Relaxed structures from a DFT study of C on O's site next to Si on Hf's site in HfO2 (Pca21)

They can include metastable forms and reference structures, such as a clean host or a free molecule. Learned potentials proposed many of the starting structures, and made any amorphous part.

A periodic cell (CHf47O95Si, charge +2), relaxed in HSE06:
144
Lattice="-5.245 -10.0681 5.0615 -5.245 5.0341 -10.1229 5.245 -5.0341 -10.1229" pbc="T T T"
Hf -0.257 -1.183 -17.687
O -1.551 0.061 -16.554
O -1.395 -4.823 -16.438
O -0.681 -2.133 -15.875
Hf -2.442 -6.193 -15.168
Hf 0.175 -3.843 -15.189
Hf -2.499 -1.156 -15.218
O -1.178 0.35 -14.009
O -3.844 -5.229 -13.893
O -1.211 -4.812 -13.907
O -3.826 -0.169 -13.908
O -4.525 -2.863 -13.377
O 0.753 -2.781 -13.414
O -1.935 -2.123 -13.383
O -4.506 -7.906 -13.316
O -1.922 -7.188 -13.343
Hf -5.398 -6.218 -12.657
Hf -2.736 -8.899 -12.639
Hf -0.165 -6.2 -12.644
Hf -2.79 -3.853 -12.645
Hf 2.459 -3.862 -12.642
Hf -0.235 -1.213 -12.641
Hf -2.851 1.207 -12.616
O -1.387 -9.95 -11.4
O -4.004 -5.315 -11.357
O 1.215 -5.213 -11.388
O -1.403 -4.847 -11.38
O 3.833 -4.836 -11.393
O -4.048 -0.189 -11.373
O -1.426 0.181 -11.429
O -5.947 -2.208 -10.851
O -0.716 -2.176 -10.893
O -0.723 -7.222 -10.849
O -3.331 -2.892 -10.846
O 1.912 -2.857 -10.845
O -3.345 2.174 -10.816
O -3.194 -8.153 -10.707
O -5.969 -7.317 -10.649
C -4.018 -9.326 -10.489
Hf -2.278 -11.346 -10.112
Hf 0.203 -8.896 -10.118
Hf -2.428 -6.198 -10.092
Hf 2.792 -6.197 -10.129
Hf -5.074 -3.884 -10.106
Hf 0.17 -3.862 -10.114
Hf -2.479 -1.172 -10.126
Hf -5.1 1.179 -10.097
Si -5.475 -8.54 -9.677
O -3.63 -10.044 -9.218
O 1.398 -5.227 -8.856
O -1.232 -4.874 -8.873
O 4.024 -4.847 -8.884
O -3.84 -0.201 -8.855
O -1.217 0.183 -8.898
O -1.114 -9.899 -8.828
O -3.843 -5.238 -8.832
O -6.476 -4.836 -8.838
O -6.454 0.169 -8.848
O -4.647 -7.9 -8.354
O -1.883 -12.232 -8.292
O 0.724 -7.887 -8.32
O -7.174 -7.2 -8.283
O -1.931 -7.208 -8.311
O 3.363 -7.221 -8.337
O -4.548 -2.87 -8.315
O 0.687 -2.854 -8.335
O -7.155 -2.174 -8.285
O -1.92 -2.182 -8.344
O -4.554 2.164 -8.302
Hf -0.109 -11.249 -7.562
Hf -2.725 -8.895 -7.606
Hf 2.462 -8.904 -7.594
Hf -0.167 -6.211 -7.581
Hf 2.432 -3.864 -7.585
Hf -8.039 -3.844 -7.557
Hf -2.803 -3.848 -7.577
Hf -5.407 -1.175 -7.577
Hf -0.189 -1.172 -7.613
Hf -2.799 1.179 -7.615
Hf -5.441 -6.146 -7.539
O -4.023 -10.25 -6.491
O 1.235 -10.244 -6.305
O -1.406 -9.887 -6.321
O -4.048 -5.202 -6.304
O 1.14 -5.203 -6.314
O -1.44 -4.855 -6.327
O -6.663 -4.844 -6.302
O -4.02 -0.154 -6.32
O -1.407 0.201 -6.34
O -9.283 -5.22 -6.246
O -3.352 -7.883 -5.856
O -3.346 2.265 -5.85
O -0.683 -12.245 -5.751
O 1.911 -7.877 -5.804
O -5.973 -7.201 -5.762
O -0.723 -7.224 -5.793
O 1.906 -2.863 -5.773
O -3.341 -2.837 -5.791
O -5.95 -2.15 -5.757
O -0.723 -2.166 -5.807
O -8.565 -2.852 -5.748
Hf -2.434 -11.263 -5.058
Hf -5.067 -8.9 -5.106
Hf -2.46 -6.217 -5.058
Hf -2.449 -1.159 -5.06
Hf 0.175 -13.915 -5.006
Hf 0.172 -8.882 -5.048
Hf -7.707 -6.216 -5.011
Hf -5.07 -3.834 -5.039
Hf 0.141 -3.843 -5.05
O -3.834 -10.261 -3.862
O -1.198 -9.896 -3.789
O -3.833 -5.218 -3.789
O -1.217 -4.857 -3.791
O -6.463 -4.834 -3.789
O -3.84 -0.154 -3.794
O -1.216 0.199 -3.798
O -9.088 -5.271 -3.609
O -4.504 -7.913 -3.295
O -1.905 -7.231 -3.267
O -1.916 -2.163 -3.257
O -1.894 -12.248 -3.228
O -7.128 -7.213 -3.243
O -4.535 -2.855 -3.24
O 0.687 -2.845 -3.243
Hf -5.369 -6.221 -2.557
Hf -2.778 -8.915 -2.538
Hf -0.174 -6.214 -2.521
Hf -2.779 -3.857 -2.518
Hf -0.185 -1.161 -2.501
O -4.023 -10.282 -1.285
O -1.386 -9.972 -1.257
O -4.015 -5.238 -1.259
O -1.411 -4.866 -1.257
O -3.286 -7.945 -0.722
O -5.856 -7.251 -0.738
O -3.325 -2.859 -0.721
O -0.723 -2.177 -0.73
Hf -2.496 -11.245 0.031
Hf -5.041 -8.94 0.003
Hf -2.442 -6.237 0.008
O -3.842 -10.267 1.299
O -3.801 -5.23 1.276
O -4.522 -7.903 1.811

A periodic cell (CHf47O95Si, charge +1, net moment 1 μB), relaxed in HSE06:
144
Lattice="-5.245 -10.0681 5.0615 -5.245 5.0341 -10.1229 5.245 -5.0341 -10.1229" pbc="T T T"
Si -0.311 -1.815 -17.533
O -1.393 -4.837 -16.442
O -1.48 0.238 -16.37
O -0.662 -2.207 -15.964
Hf -2.449 -6.199 -15.179
Hf 0.206 -3.929 -15.152
Hf -2.494 -1.124 -15.185
O -3.827 -5.186 -13.928
O -1.192 -4.841 -13.907
O -3.838 -0.179 -13.914
O -1.22 0.191 -13.903
O -4.509 -7.824 -13.403
O -1.901 -7.155 -13.381
O 0.729 -2.86 -13.395
O -4.536 -2.847 -13.372
O -1.903 -2.188 -13.424
Hf -5.431 -6.174 -12.664
Hf -0.192 -1.192 -12.679
Hf -2.729 -8.793 -12.605
Hf -0.152 -6.2 -12.634
Hf -2.786 -3.853 -12.648
Hf 2.457 -3.871 -12.639
Hf -2.794 1.183 -12.634
C -4.383 -10.457 -12.421
O -1.475 -9.938 -11.379
O -4.021 -5.236 -11.386
O 1.23 -5.216 -11.37
O -1.404 -4.861 -11.382
O 3.846 -4.863 -11.425
O -4.037 -0.193 -11.39
O -1.41 0.181 -11.384
O -0.751 -7.253 -10.883
O 1.915 -2.853 -10.855
O -0.717 -2.182 -10.875
O -3.356 -7.963 -10.825
O -5.953 -7.168 -10.836
O -3.33 -2.865 -10.848
O -5.948 -2.157 -10.827
O -3.344 2.158 -10.785
Hf -5.157 -8.902 -10.21
Hf -2.371 -11.34 -10.086
Hf 0.186 -8.879 -10.104
Hf -2.466 -6.21 -10.118
Hf 2.833 -6.134 -10.087
Hf -5.081 -3.86 -10.121
Hf 0.168 -3.854 -10.111
Hf -2.456 -1.178 -10.118
Hf -5.102 1.145 -10.135
O -3.864 -10.272 -9.091
O 3.868 -4.654 -8.954
O -1.201 -9.896 -8.856
O -3.843 -5.232 -8.856
O -1.239 -4.854 -8.867
O -6.455 -4.844 -8.851
O -3.844 -0.177 -8.858
O -6.49 0.2 -8.85
O -1.211 0.183 -8.861
O 1.364 -5.26 -8.836
O -1.889 -12.252 -8.304
O -4.563 -7.922 -8.347
O 0.751 -7.885 -8.31
O -7.174 -7.2 -8.297
O -1.902 -7.229 -8.335
O -4.537 -2.859 -8.312
O 0.705 -2.863 -8.328
O -7.162 -2.173 -8.303
O -1.914 -2.175 -8.317
O 3.465 -7.123 -8.165
O -4.646 2.079 -8.185
Hf -2.817 -8.909 -7.659
Hf -0.152 -11.237 -7.574
Hf 2.424 -8.92 -7.57
Hf -5.414 -6.221 -7.604
Hf -0.18 -6.193 -7.584
Hf -2.799 -3.862 -7.587
Hf 2.474 -3.869 -7.596
Hf -5.418 -1.18 -7.589
Hf -0.164 -1.183 -7.596
Hf -2.766 1.143 -7.577
Hf -8.035 -3.851 -7.549
O -4.025 -10.263 -6.418
O 1.23 -10.233 -6.331
O -1.413 -9.874 -6.345
O -4.039 -5.23 -6.327
O 1.189 -5.205 -6.317
O -6.646 -4.853 -6.318
O -1.42 -4.85 -6.331
O -4.01 -0.221 -6.314
O -1.401 0.179 -6.328
O -9.271 -5.225 -6.205
O -0.709 -12.233 -5.778
O -3.34 -7.899 -5.831
O 1.925 -7.875 -5.797
O -5.977 -7.213 -5.779
O -0.709 -7.194 -5.773
O -3.322 -2.877 -5.77
O -8.572 -2.841 -5.775
O 1.895 -2.834 -5.751
O -5.947 -2.169 -5.781
O -0.711 -2.173 -5.789
O -3.317 2.148 -5.771
Hf -2.453 -11.233 -5.065
Hf -5.067 -8.907 -5.09
Hf 0.168 -8.867 -5.057
Hf -2.466 -6.213 -5.062
Hf -5.069 -3.863 -5.059
Hf -2.43 -1.196 -5.051
Hf 0.12 -13.889 -4.999
Hf -7.665 -6.233 -5.046
Hf 0.166 -3.846 -5.045
O -3.85 -10.245 -3.834
O -1.219 -9.849 -3.812
O -3.841 -5.219 -3.788
O -6.46 -4.842 -3.791
O -1.224 -4.844 -3.792
O -3.827 -0.2 -3.783
O -1.206 0.177 -3.8
O -9.076 -5.209 -3.588
O -4.544 -7.887 -3.283
O -1.942 -12.17 -3.215
O -7.188 -7.217 -3.245
O -1.925 -7.203 -3.247
O -4.539 -2.859 -3.239
O 0.694 -2.874 -3.206
O -1.902 -2.171 -3.233
Hf -2.8 -8.889 -2.538
Hf -5.414 -6.211 -2.534
Hf -0.182 -6.207 -2.529
Hf -2.798 -3.845 -2.511
Hf -0.159 -1.172 -2.489
O -4.025 -10.257 -1.266
O -1.404 -9.85 -1.268
O -4.056 -5.207 -1.258
O -1.414 -4.843 -1.256
O -3.323 -7.899 -0.725
O -5.912 -7.244 -0.734
O -3.317 -2.845 -0.672
O -0.711 -2.171 -0.67
Hf -2.456 -11.233 0.007
Hf -5.053 -8.92 0.022
Hf -2.459 -6.222 0.009
O -3.834 -10.265 1.314
O -3.845 -5.236 1.276
O -4.532 -7.899 1.82

A periodic cell (CHf47O95Si, charge -2), relaxed in HSE06:
144
Lattice="-5.245 -10.0681 5.0615 -5.245 5.0341 -10.1229 5.245 -5.0341 -10.1229" pbc="T T T"
O -1.666 -2.003 -18.217
Si -0.134 -1.657 -17.343
O -1.42 -4.896 -16.42
O -1.566 0.22 -16.347
O -0.739 -2.311 -15.9
Hf -2.494 -1.146 -15.161
Hf -2.467 -6.267 -15.14
Hf 0.193 -3.968 -15.131
O -3.827 -5.185 -13.931
O -1.21 -4.86 -13.88
O -3.833 -0.175 -13.896
O -1.212 0.159 -13.885
O -4.523 -7.811 -13.457
O -1.896 -7.223 -13.377
O 0.687 -2.89 -13.358
O -4.536 -2.844 -13.367
O -1.918 -2.185 -13.367
Hf -5.43 -6.217 -12.655
Hf 2.451 -3.847 -12.652
Hf -2.888 -9.01 -12.638
Hf -0.188 -6.244 -12.614
Hf -2.791 -3.863 -12.643
Hf -0.173 -1.189 -12.645
Hf -2.783 1.185 -12.631
C -4.198 -10.476 -11.603
O -1.372 -9.849 -11.395
O -4.041 -5.222 -11.388
O 1.223 -5.22 -11.361
O -1.428 -4.865 -11.368
O 3.841 -4.877 -11.443
O -4.038 -0.177 -11.364
O -1.418 0.177 -11.372
O -5.971 -7.216 -10.886
O -3.355 -7.929 -10.836
O -0.697 -7.198 -10.798
O -3.335 -2.854 -10.838
O 1.906 -2.856 -10.846
O -5.947 -2.154 -10.828
O -0.72 -2.183 -10.831
O -3.335 2.168 -10.805
Hf -2.552 -11.219 -10.221
Hf -5.105 -9.015 -10.228
Hf 0.189 -8.896 -10.107
Hf -2.478 -6.252 -10.118
Hf -5.079 -3.859 -10.124
Hf 0.168 -3.877 -10.114
Hf -2.458 -1.169 -10.1
Hf -5.079 1.198 -10.096
Hf 2.874 -6.132 -10.05
O 3.873 -4.607 -8.97
O -3.84 -10.262 -8.861
O -1.214 -9.867 -8.864
O -3.837 -5.217 -8.862
O -6.454 -4.852 -8.872
O -1.198 0.174 -8.858
O 1.374 -5.26 -8.826
O -1.233 -4.838 -8.846
O -3.833 -0.129 -8.837
O -6.464 0.237 -8.824
O -1.928 -12.239 -8.283
O -4.52 -7.894 -8.307
O 0.784 -7.862 -8.294
O -7.176 -7.202 -8.318
O -1.901 -7.211 -8.309
O 0.694 -2.874 -8.325
O -4.535 -2.85 -8.314
O -7.149 -2.169 -8.338
O -1.932 -2.166 -8.299
O -4.582 2.19 -8.125
Hf -0.196 -11.246 -7.598
Hf -2.81 -8.902 -7.614
Hf -5.403 -6.235 -7.613
Hf -0.178 -6.194 -7.585
Hf -8.052 -3.867 -7.622
Hf -2.797 -3.867 -7.587
Hf 2.479 -3.875 -7.592
Hf -5.431 -1.18 -7.576
Hf -0.155 -1.186 -7.602
Hf 2.467 -8.866 -7.541
Hf -2.765 1.195 -7.548
O -9.276 -5.22 -6.429
O -4.039 -10.257 -6.335
O 1.207 -10.208 -6.349
O -1.417 -9.868 -6.329
O -4.035 -5.237 -6.327
O 1.159 -5.209 -6.302
O -6.647 -4.825 -6.347
O -1.427 -4.844 -6.315
O -4.024 -0.256 -6.313
O -1.401 0.162 -6.343
O -8.593 -2.809 -5.895
O -0.71 -12.22 -5.786
O -3.314 -7.905 -5.77
O 1.908 -7.877 -5.776
O -5.936 -7.224 -5.829
O -0.704 -7.199 -5.771
O -3.32 -2.886 -5.766
O 1.864 -2.823 -5.768
O -5.939 -2.19 -5.776
O -0.715 -2.174 -5.788
O -3.295 2.036 -5.681
Hf -2.447 -11.248 -5.062
Hf -5.072 -8.893 -5.068
Hf 0.166 -8.893 -5.064
Hf -7.676 -6.184 -5.089
Hf -2.449 -1.188 -5.066
Hf 0.17 -13.946 -5.049
Hf -2.452 -6.214 -5.048
Hf -5.069 -3.878 -5.047
Hf 0.162 -3.844 -5.047
O -8.937 -5.04 -4.043
O -3.841 -10.248 -3.816
O -1.213 -9.857 -3.803
O -3.797 -5.212 -3.782
O -6.388 -4.911 -3.814
O -1.201 -4.848 -3.775
O -3.837 -0.234 -3.769
O -1.218 0.188 -3.828
O -4.529 -7.886 -3.276
O -7.16 -7.234 -3.292
O -1.907 -2.186 -3.265
O -1.971 -12.158 -3.203
O -1.91 -7.197 -3.233
O -4.528 -2.88 -3.213
O 0.704 -2.872 -3.221
Hf -0.168 -1.16 -2.557
Hf -2.793 -8.895 -2.546
Hf -5.409 -6.207 -2.523
Hf -0.166 -6.205 -2.513
Hf -2.781 -3.84 -2.497
O -4.032 -10.233 -1.3
O -1.409 -9.844 -1.266
O -4.017 -5.217 -1.254
O -1.389 -4.825 -1.233
O -5.995 -7.232 -0.781
O -3.336 -7.869 -0.745
O -3.284 -2.845 -0.657
O -0.687 -2.153 -0.688
Hf -2.438 -11.252 -0.027
Hf -5.086 -8.881 -0.027
Hf -2.457 -6.2 0.013
O -3.846 -10.255 1.208
O -3.82 -5.201 1.277
O -4.54 -7.876 1.748

A periodic cell (CHf47O95Si, charge +2), relaxed in DD-r2SCAN (21.2% exact exchange):
144
Lattice="-5.2256 -10.0338 5.043 -5.2256 5.0169 -10.086 5.2256 -5.0169 -10.086" pbc="T T T"
Hf -0.255 -1.174 -17.613
O -1.543 0.069 -16.487
O -1.385 -4.797 -16.378
O -0.673 -2.114 -15.797
Hf -2.493 -1.148 -15.158
Hf -2.435 -6.166 -15.112
Hf 0.173 -3.83 -15.132
O -1.187 0.36 -13.959
O -1.214 -4.789 -13.855
O -3.822 -0.17 -13.855
O -3.837 -5.213 -13.842
O -1.923 -7.154 -13.282
O -4.514 -2.857 -13.314
O 0.743 -2.784 -13.35
O -1.932 -2.103 -13.32
O -4.495 -7.884 -13.25
Hf -2.723 -8.863 -12.59
Hf -5.381 -6.194 -12.608
Hf -0.164 -6.173 -12.597
Hf -2.778 -3.838 -12.596
Hf 2.45 -3.849 -12.592
Hf -0.222 -1.194 -12.61
Hf -2.841 1.204 -12.567
O -1.379 -9.911 -11.357
O -1.409 0.192 -11.39
O -3.985 -5.302 -11.315
O 1.214 -5.198 -11.344
O -1.394 -4.826 -11.337
O 3.826 -4.811 -11.346
O -4.025 -0.191 -11.331
O -0.722 -7.193 -10.8
O -3.313 -2.888 -10.792
O 1.912 -2.854 -10.789
O -5.921 -2.192 -10.799
O -0.705 -2.157 -10.848
O -3.327 2.161 -10.762
O -3.18 -8.146 -10.643
O -5.94 -7.288 -10.6
C -4.015 -9.318 -10.445
Hf -2.279 -11.299 -10.071
Hf 0.199 -8.867 -10.08
Hf -2.423 -6.177 -10.053
Hf 2.78 -6.172 -10.087
Hf -5.057 -3.87 -10.067
Hf 0.165 -3.843 -10.077
Hf -2.466 -1.164 -10.093
Hf -5.082 1.174 -10.057
Si -5.457 -8.513 -9.64
O -3.656 -10.046 -9.148
O -1.221 0.19 -8.864
O -1.13 -9.854 -8.798
O -3.838 -5.225 -8.799
O 1.385 -5.212 -8.821
O -1.237 -4.85 -8.841
O -6.459 -4.812 -8.803
O 4.003 -4.824 -8.846
O -3.834 -0.204 -8.822
O -6.44 0.175 -8.814
O -4.636 -7.881 -8.317
O 0.712 -7.865 -8.278
O -1.933 -7.173 -8.266
O 3.343 -7.188 -8.291
O -4.539 -2.866 -8.271
O 0.675 -2.85 -8.29
O -1.918 -2.166 -8.304
O -4.545 2.153 -8.257
O -1.885 -12.181 -8.248
O -7.156 -7.163 -8.236
O -7.138 -2.157 -8.24
Hf -2.719 -8.865 -7.578
Hf 2.45 -8.873 -7.565
Hf -0.168 -6.185 -7.551
Hf 2.423 -3.85 -7.556
Hf -0.187 -1.163 -7.582
Hf -2.79 1.174 -7.586
Hf -0.114 -11.206 -7.533
Hf -5.421 -6.122 -7.509
Hf -8.011 -3.831 -7.525
Hf -2.792 -3.835 -7.55
Hf -5.387 -1.167 -7.547
O -3.998 -10.224 -6.454
O 1.236 -10.213 -6.282
O -1.395 -9.844 -6.298
O -4.026 -5.187 -6.281
O 1.14 -5.188 -6.289
O -6.631 -4.819 -6.276
O -1.429 -4.83 -6.302
O -3.999 -0.158 -6.296
O -1.396 0.209 -6.315
O -9.243 -5.206 -6.22
O -3.336 -7.861 -5.824
O 1.909 -7.855 -5.771
O -0.716 -7.189 -5.758
O -3.323 -2.832 -5.758
O -0.715 -2.149 -5.772
O -3.331 2.253 -5.817
O -0.675 -12.193 -5.716
O -5.945 -7.167 -5.727
O 1.904 -2.857 -5.737
O -8.528 -2.849 -5.709
O -5.922 -2.132 -5.722
Hf -5.051 -8.87 -5.083
Hf 0.172 -13.868 -4.984
Hf -2.43 -11.218 -5.04
Hf 0.169 -8.852 -5.027
Hf -7.68 -6.19 -4.989
Hf -2.453 -6.192 -5.039
Hf -5.053 -3.821 -5.019
Hf 0.138 -3.829 -5.03
Hf -2.442 -1.152 -5.039
O -3.829 -10.23 -3.841
O -1.203 -9.854 -3.774
O -3.827 -5.203 -3.774
O -6.445 -4.809 -3.772
O -1.222 -4.832 -3.776
O -3.834 -0.158 -3.779
O -1.22 0.206 -3.781
O -9.058 -5.252 -3.591
O -4.495 -7.891 -3.268
O -1.895 -12.197 -3.203
O -7.108 -7.181 -3.218
O -1.906 -7.197 -3.242
O -4.526 -2.85 -3.214
O 0.676 -2.839 -3.217
O -1.917 -2.146 -3.231
Hf -2.768 -8.884 -2.524
Hf -5.351 -6.198 -2.544
Hf -0.174 -6.188 -2.51
Hf -2.769 -3.843 -2.506
Hf -0.185 -1.153 -2.488
O -4.003 -10.249 -1.276
O -3.995 -5.223 -1.253
O -1.4 -4.841 -1.251
O -1.375 -9.931 -1.248
O -3.271 -7.922 -0.704
O -5.833 -7.216 -0.717
O -3.31 -2.854 -0.704
O -0.716 -2.161 -0.713
Hf -2.489 -11.201 0.035
Hf -5.026 -8.908 0.007
Hf -2.436 -6.211 0.01
O -3.836 -10.234 1.298
O -3.801 -5.216 1.272
O -4.515 -7.881 1.822

A periodic cell (CHf47O95Si, charge +1, net moment 1 μB), relaxed in DD-r2SCAN (21.2% exact exchange):
144
Lattice="-5.2256 -10.0338 5.043 -5.2256 5.0169 -10.086 5.2256 -5.0169 -10.086" pbc="T T T"
Si -0.311 -1.813 -17.464
O -1.381 -4.814 -16.384
O -1.471 0.24 -16.31
O -0.657 -2.194 -15.896
Hf -2.441 -6.177 -15.124
Hf 0.204 -3.918 -15.097
Hf -2.485 -1.121 -15.13
O -3.82 -5.175 -13.878
O -1.195 -4.819 -13.857
O -3.831 -0.185 -13.863
O -1.223 0.195 -13.851
O -1.901 -2.175 -13.365
O -4.498 -7.805 -13.341
O -1.9 -7.122 -13.321
O 0.721 -2.858 -13.335
O -4.524 -2.845 -13.312
Hf -2.719 -8.767 -12.564
Hf -5.41 -6.151 -12.617
Hf -0.15 -6.178 -12.587
Hf 2.45 -3.861 -12.592
Hf -2.775 -3.842 -12.602
Hf -0.188 -1.185 -12.633
Hf -2.783 1.176 -12.588
C -4.364 -10.429 -12.372
O 3.84 -4.841 -11.38
O -1.462 -9.899 -11.336
O -3.999 -5.224 -11.346
O 1.233 -5.205 -11.329
O -1.391 -4.839 -11.341
O -4.013 -0.198 -11.348
O -1.396 0.185 -11.343
O -3.337 -7.944 -10.776
O -0.741 -7.221 -10.831
O -5.925 -7.136 -10.784
O -3.311 -2.863 -10.796
O 1.914 -2.851 -10.804
O -0.708 -2.169 -10.823
O -5.919 -2.143 -10.775
O -3.324 2.143 -10.733
Hf -5.14 -8.87 -10.168
Hf 0.183 -8.853 -10.068
Hf -2.458 -6.19 -10.082
Hf -5.062 -3.85 -10.083
Hf 0.167 -3.844 -10.073
Hf -2.447 -1.173 -10.082
Hf -5.083 1.139 -10.098
Hf -2.364 -11.299 -10.049
Hf 2.823 -6.115 -10.049
O -3.86 -10.246 -9.055
O 3.852 -4.637 -8.917
O -1.204 -9.858 -8.823
O -3.836 -5.221 -8.824
O 1.355 -5.248 -8.805
O -6.44 -4.822 -8.818
O -1.241 -4.833 -8.834
O -3.837 -0.183 -8.826
O -6.473 0.205 -8.82
O -1.214 0.188 -8.829
O -1.889 -12.203 -8.263
O -4.552 -7.902 -8.303
O 0.741 -7.865 -8.269
O -7.153 -7.169 -8.255
O -1.902 -7.198 -8.292
O -4.527 -2.858 -8.269
O 0.696 -2.861 -8.286
O -7.143 -2.158 -8.26
O -1.914 -2.16 -8.275
O 3.449 -7.095 -8.124
O -4.634 2.065 -8.145
Hf -2.804 -8.881 -7.629
Hf -5.394 -6.198 -7.574
Hf -0.179 -6.171 -7.556
Hf -2.788 -3.852 -7.56
Hf 2.464 -3.856 -7.566
Hf -5.397 -1.175 -7.561
Hf -0.163 -1.178 -7.569
Hf -2.755 1.137 -7.551
Hf -0.151 -11.2 -7.545
Hf 2.415 -8.892 -7.545
Hf -8.005 -3.841 -7.521
O -4.001 -10.235 -6.393
O 1.233 -10.206 -6.309
O -1.399 -9.835 -6.32
O -4.017 -5.218 -6.304
O 1.189 -5.192 -6.295
O -6.614 -4.832 -6.293
O -1.408 -4.827 -6.307
O -3.988 -0.225 -6.292
O -1.389 0.185 -6.305
O -9.23 -5.213 -6.188
O -3.321 -7.879 -5.797
O 1.923 -7.856 -5.767
O -0.702 -2.159 -5.756
O -0.7 -12.186 -5.744
O -5.948 -7.181 -5.745
O -0.701 -7.163 -5.74
O -3.304 -2.874 -5.737
O -8.533 -2.841 -5.739
O 1.893 -2.831 -5.716
O -5.918 -2.154 -5.748
O -3.301 2.136 -5.741
Hf -5.049 -8.879 -5.07
Hf 0.123 -13.849 -4.979
Hf -2.445 -11.194 -5.046
Hf 0.166 -8.841 -5.039
Hf -7.64 -6.208 -5.024
Hf -2.458 -6.19 -5.042
Hf -5.051 -3.852 -5.04
Hf 0.164 -3.835 -5.026
Hf -2.422 -1.191 -5.032
O -3.844 -10.217 -3.819
O -1.222 -9.811 -3.798
O -3.833 -5.207 -3.774
O -6.442 -4.819 -3.775
O -1.227 -4.823 -3.778
O -3.82 -0.205 -3.77
O -1.21 0.183 -3.785
O -9.047 -5.194 -3.587
O -4.533 -7.868 -3.259
O -1.941 -12.123 -3.19
O -7.167 -7.186 -3.219
O -1.924 -7.172 -3.223
O -4.528 -2.857 -3.214
O 0.686 -2.873 -3.181
O -1.901 -2.157 -3.21
Hf -2.788 -8.862 -2.528
Hf -5.393 -6.19 -2.524
Hf -0.18 -6.185 -2.519
Hf -2.786 -3.834 -2.501
Hf -0.157 -1.168 -2.48
O -4.003 -10.228 -1.262
O -1.392 -9.811 -1.263
O -4.033 -5.195 -1.253
O -1.402 -4.823 -1.252
O -3.305 -7.88 -0.71
O -5.885 -7.212 -0.718
O -3.298 -2.844 -0.656
O -0.701 -2.158 -0.657
Hf -2.448 -11.192 0.007
Hf -5.035 -8.892 0.022
Hf -2.451 -6.199 0.009
O -3.827 -10.237 1.307
O -3.838 -5.224 1.27
O -4.522 -7.881 1.826
